Relaxed surfaces of NiGe6In14S28 (P-1)

Miller indices refer to the conventional cell with roughly a = 10.3 Å, b = 11.2 Å, c = 11.9 Å, alpha = 95.9°, beta = 113.2°, gamma = 112.0°. A slab's termination, or an adsorbate's site, needn't be the most stable one. Unless it was free, the lattice is the bulk crystal's, which may come from another functional.

A (001) slab (6 Ge, 14 In, 1 Ni and 28 S atoms, net moment 2 μB), relaxed in r2SCAN with the first 19 atoms held:
49
Lattice="10.1274 0 0 -4.3074 10.3173 0 0 0 24.6334" pbc="T T F"
In 7.451 2.795 10.526
In 4.031 4.175 10.712
S 2.595 6.321 10.857
Ge 3.513 8.566 11.056
S 9.065 1.03 11.159
S 6.471 4.964 11.48
S -2.195 10.245 11.649
S -0.098 4.411 11.902
In 4.485 0.788 12.287
In 1.039 2.218 12.347
Ni 0.608 6.661 12.317
S 1.315 8.912 12.731
S 3.412 3.078 12.984
S 4.873 8.359 13.153
S 6.587 1.976 13.474
Ge 7.831 4.757 13.578
S -1.379 7.002 13.776
In -2.814 9.148 13.921
In 8.2 0.21 14.108
S 1.004 6.108 7.237
S -1.466 10.016 7.827
Ge 3.724 1.904 7.978
S 4.859 5.035 8.277
In 3.202 6.807 8.281
In 0.282 8.352 8.32
S 2.578 9.176 8.338
S 8.214 4.001 8.426
In 0.287 4.828 9.322
In 7.045 6.128 9.339
Ge 0.808 0.055 9.459
S 5.681 8.206 9.495
S 2.041 2.903 9.565
S 5.191 1.735 9.996
S -0.769 7.111 10.229
S 1.985 6.211 14.404
S 0.333 1.27 14.638
S 3.482 0.102 15.068
S 5.663 5.117 15.138
Ge 4.716 2.951 15.174
In 4.299 7.195 15.295
In 0.929 8.494 15.311
S 3.13 9.322 16.207
S -1.362 4.146 16.296
In 0.935 4.971 16.313
In -1.986 6.516 16.352
S 6.485 8.288 16.356
Ge 1.8 1.102 16.655
S 2.682 3.307 16.806
S 0.212 7.215 17.396
